Relaxed structures: Fd-3m C(100) on C2/c BiVO4(010)

4 cells of C(100) on 1 of BiVO4(010), with [01-1] along [001]; the film is strained by +1.7% and +1.5% in the plane and −0.4% along its normal. The learned potential PET-MAD placed the film on the substrate, for up to three pairs of terminations. DFT then relaxed up to 6 Å on each side of the interface, with the rest of the substrate held and the rest of the film rigid, and the same atoms of each slab alone.

The interface (Bi8C64H8O32V8), relaxed in r2SCAN+rVV10:
120
Lattice="5.1104 0 0 0.0016 5.1177 0 0 0 51.2" pbc="T T F"
O 2.017 1.145 6.729
O 0.517 3.979 6.734
V 1.276 0.001 7.671
Bi 3.841 2.563 7.705
O 5.075 0.831 8.577
O 2.606 4.291 8.557
O 2.585 1.801 9.517
O 5.09 3.321 9.51
V 1.279 2.558 10.412
Bi 3.837 5.117 10.414
O 0.594 1.327 11.358
O 1.96 3.794 11.352
O 3.12 1.288 12.46
O 4.547 3.829 12.46
Bi 1.278 0 13.377
V 3.834 2.559 13.382
O 0 1.835 14.298
O 2.557 3.282 14.298
O 2.556 0.724 15.336
O 0.001 4.394 15.336
V 3.833 0 16.253
Bi 1.278 2.559 16.258
O 4.546 1.271 17.174
O 3.121 3.847 17.174
O 1.991 1.271 18.242
O 0.566 3.847 18.242
V 1.278 0 19.164
Bi 3.834 2.559 19.159
O 0.001 0.724 20.08
O 2.556 4.394 20.08
O 2.555 1.835 21.119
O 0.001 3.282 21.119
Bi 3.833 0 22.04
V 1.278 2.559 22.035
O 0.565 1.288 22.956
O 1.992 3.83 22.956
O 4.582 3.676 24.049
O 3.206 1.182 24.108
V 3.692 2.554 25.01
Bi 1.194 5.013 24.959
O 2.252 3.215 25.626
O 4.62 1.886 26.342
O 4.791 4.49 26.607
O 2.35 0.486 27.066
V 3.948 0.545 27.481
Bi 1.312 3.151 28.552
O 4.144 1.824 28.937
O 4.109 4.458 28.982
C 4.083 1.418 30.279
C 1.51 1.473 30.254
C 1.506 4.846 30.252
C 4.075 4.905 30.292
C 0.25 1.788 31.102
C 2.785 1.796 31.08
C 0.247 4.54 31.105
C 2.781 4.54 31.086
C 0.238 3.166 31.911
C 2.792 3.169 31.9
C 0.238 0.606 32.086
C 2.794 0.609 32.072
C 1.515 3.165 32.832
C 4.07 3.164 32.832
C 1.518 0.611 32.928
C 4.07 0.606 32.929
C 1.52 1.895 33.77
C 4.07 1.889 33.769
C 1.52 4.439 33.768
C 4.071 4.439 33.768
C 0.24 1.886 34.656
C 2.795 1.886 34.656
C 0.241 4.445 34.656
C 2.796 4.445 34.656
C 0.239 0.607 35.543
C 2.795 0.607 35.543
C 0.24 3.165 35.543
C 2.795 3.165 35.543
C 1.517 0.607 36.429
C 4.072 0.607 36.429
C 1.518 3.165 36.429
C 4.073 3.165 36.429
C 1.517 1.886 37.316
C 4.073 1.886 37.316
C 1.518 4.445 37.316
C 4.073 4.445 37.316
C 0.24 1.886 38.203
C 2.795 1.886 38.203
C 0.241 4.445 38.203
C 2.796 4.445 38.203
C 0.239 0.607 39.089
C 2.795 0.607 39.089
C 0.24 3.165 39.089
C 2.795 3.165 39.089
C 1.517 0.607 39.971
C 4.072 0.607 39.971
C 1.518 3.166 39.971
C 4.073 3.166 39.971
C 1.518 1.886 40.855
C 4.073 1.886 40.855
C 1.519 4.445 40.855
C 4.074 4.445 40.855
C 0.24 1.884 41.735
C 2.795 1.884 41.735
C 0.241 4.442 41.735
C 2.796 4.442 41.735
C 0.241 0.601 42.632
C 2.796 0.601 42.632
C 0.241 3.16 42.632
C 2.797 3.16 42.632
C 1.519 0.756 43.463
C 4.074 0.756 43.463
C 1.52 3.315 43.463
C 4.075 3.315 43.463
H 1.511 1.763 43.721
H 4.066 1.763 43.721
H 1.512 4.322 43.721
H 4.067 4.322 43.721
H 1.521 0.341 44.471
H 4.076 0.341 44.471
H 1.522 2.9 44.471
H 4.077 2.9 44.471

The strained slab of Fd-3m C(100) alone (C64H8), relaxed in r2SCAN+rVV10:
72
Lattice="5.1104 0 0 0.0016 5.1177 0 0 0 28" pbc="T T F"
C 1.562 1.298 6.947
C 4.118 1.297 6.946
C 1.564 5.041 6.949
C 4.12 5.04 6.947
C 0.284 1.786 7.615
C 2.841 1.786 7.614
C 0.287 4.551 7.617
C 2.842 4.551 7.615
C 0.285 3.168 8.408
C 2.839 3.168 8.41
C 0.283 0.61 8.678
C 2.841 0.61 8.678
C 1.561 3.167 9.355
C 4.118 3.168 9.354
C 1.563 0.611 9.507
C 4.117 0.61 9.51
C 1.562 1.901 10.325
C 4.117 1.902 10.324
C 1.563 4.436 10.322
C 4.118 4.434 10.323
C 0.285 1.889 11.208
C 2.84 1.889 11.208
C 0.285 4.448 11.208
C 2.841 4.448 11.208
C 0.284 0.61 12.094
C 2.839 0.61 12.094
C 0.285 3.169 12.094
C 2.84 3.169 12.094
C 1.562 0.61 12.981
C 4.117 0.61 12.981
C 1.563 3.169 12.981
C 4.118 3.169 12.981
C 1.562 1.889 13.868
C 4.117 1.889 13.868
C 1.563 4.448 13.868
C 4.118 4.448 13.868
C 0.285 1.889 14.754
C 2.84 1.889 14.754
C 0.285 4.448 14.754
C 2.841 4.448 14.754
C 0.284 0.61 15.641
C 2.839 0.61 15.641
C 0.285 3.169 15.641
C 2.84 3.169 15.641
C 1.562 0.61 16.523
C 4.117 0.61 16.523
C 1.563 3.169 16.523
C 4.118 3.169 16.523
C 1.562 1.89 17.407
C 4.118 1.89 17.407
C 1.563 4.449 17.407
C 4.119 4.449 17.407
C 0.285 1.887 18.287
C 2.84 1.887 18.287
C 0.285 4.446 18.287
C 2.841 4.446 18.287
C 0.285 0.604 19.184
C 2.841 0.604 19.184
C 0.286 3.163 19.184
C 2.841 3.163 19.184
C 1.564 0.759 20.015
C 4.119 0.759 20.015
C 1.564 3.318 20.015
C 4.12 3.318 20.015
H 1.556 1.766 20.273
H 4.111 1.766 20.273
H 1.557 4.325 20.273
H 4.112 4.325 20.273
H 1.566 0.344 21.023
H 4.121 0.344 21.023
H 1.566 2.903 21.023
H 4.122 2.903 21.023

The interface (Bi8C64H8O32V8), relaxed in r2SCAN+rVV10:
120
Lattice="5.1104 0 0 0.0016 5.1177 0 0 0 51.2" pbc="T T F"
O 2.406 1.825 6.816
O 0.123 3.327 6.845
V 1.275 2.559 7.771
Bi 3.843 5.098 7.802
O 0.452 1.229 8.657
O 2.111 3.873 8.669
O 3.075 1.259 9.614
O 4.592 3.86 9.615
Bi 1.28 0.001 10.517
V 3.83 2.558 10.513
O 5.068 1.871 11.454
O 2.597 3.245 11.459
O 2.556 0.724 12.545
O 0.001 4.394 12.545
V 3.833 0 13.461
Bi 1.278 2.559 13.466
O 4.546 1.271 14.383
O 3.121 3.847 14.383
O 1.991 1.271 15.451
O 0.566 3.847 15.451
V 1.278 0 16.373
Bi 3.834 2.559 16.368
O 0.001 0.724 17.289
O 2.556 4.394 17.289
O 2.555 1.835 18.328
O 0.001 3.282 18.328
Bi 3.833 0 19.249
V 1.278 2.559 19.244
O 0.565 1.288 20.165
O 1.992 3.83 20.165
O 3.12 1.288 21.233
O 4.547 3.829 21.233
Bi 1.278 0 22.15
V 3.834 2.559 22.155
O 0 1.835 23.071
O 2.557 3.282 23.071
O 5.082 4.364 24.034
O 2.496 0.788 24.097
Bi 1.319 2.471 25.001
V 3.838 5.111 24.956
O 4.624 1.183 25.879
O 3.122 3.884 25.882
O 2.116 1.314 27.093
O 0.596 4.205 27.379
Bi 3.745 2.562 27.912
V 1.351 0.187 28.295
O 3.009 4.71 28.933
O 0.536 1.751 29.042
C 0.64 2.496 30.247
C 3.202 2.572 30.236
C 0.686 4.239 30.187
C 3.172 4.19 30.271
C 1.928 2.177 31.037
C 4.495 4.58 31.008
C 4.47 2.202 31.058
C 1.914 4.542 31.078
C 4.478 0.824 31.847
C 1.925 0.81 31.858
C 1.917 3.361 32.043
C 4.484 3.386 32.026
C 0.645 0.818 32.775
C 3.201 0.81 32.776
C 0.644 3.375 32.886
C 3.201 3.372 32.881
C 0.64 2.085 33.72
C 3.204 2.083 33.718
C 0.644 4.665 33.718
C 3.201 4.66 33.718
C 1.921 2.095 34.606
C 4.477 2.095 34.606
C 1.922 4.654 34.606
C 4.478 4.654 34.606
C 1.921 0.816 35.492
C 4.476 0.816 35.492
C 1.922 3.374 35.492
C 4.477 3.374 35.492
C 0.644 0.816 36.379
C 3.199 0.816 36.379
C 0.644 3.374 36.379
C 3.2 3.374 36.379
C 0.644 2.095 37.266
C 3.199 2.095 37.266
C 0.645 4.654 37.266
C 3.2 4.654 37.266
C 1.921 2.095 38.152
C 4.477 2.095 38.152
C 1.922 4.654 38.152
C 4.478 4.654 38.152
C 1.921 0.816 39.039
C 4.476 0.816 39.039
C 1.922 3.374 39.039
C 4.477 3.374 39.039
C 0.643 0.816 39.921
C 3.199 0.816 39.921
C 0.644 3.375 39.921
C 3.2 3.375 39.921
C 0.644 2.095 40.805
C 3.199 2.095 40.805
C 0.645 4.654 40.805
C 3.2 4.654 40.805
C 1.922 2.093 41.685
C 4.477 2.093 41.685
C 1.922 4.652 41.685
C 4.478 4.652 41.685
C 1.922 0.81 42.582
C 4.478 0.81 42.582
C 1.923 3.369 42.582
C 4.478 3.369 42.582
C 0.645 0.965 43.413
C 3.2 0.965 43.413
C 0.646 3.524 43.413
C 3.201 3.524 43.413
H 0.638 1.972 43.671
H 3.193 1.972 43.671
H 0.639 4.531 43.671
H 3.194 4.531 43.671
H 0.647 0.55 44.421
H 3.203 0.55 44.421
H 0.648 3.109 44.421
H 3.203 3.109 44.421
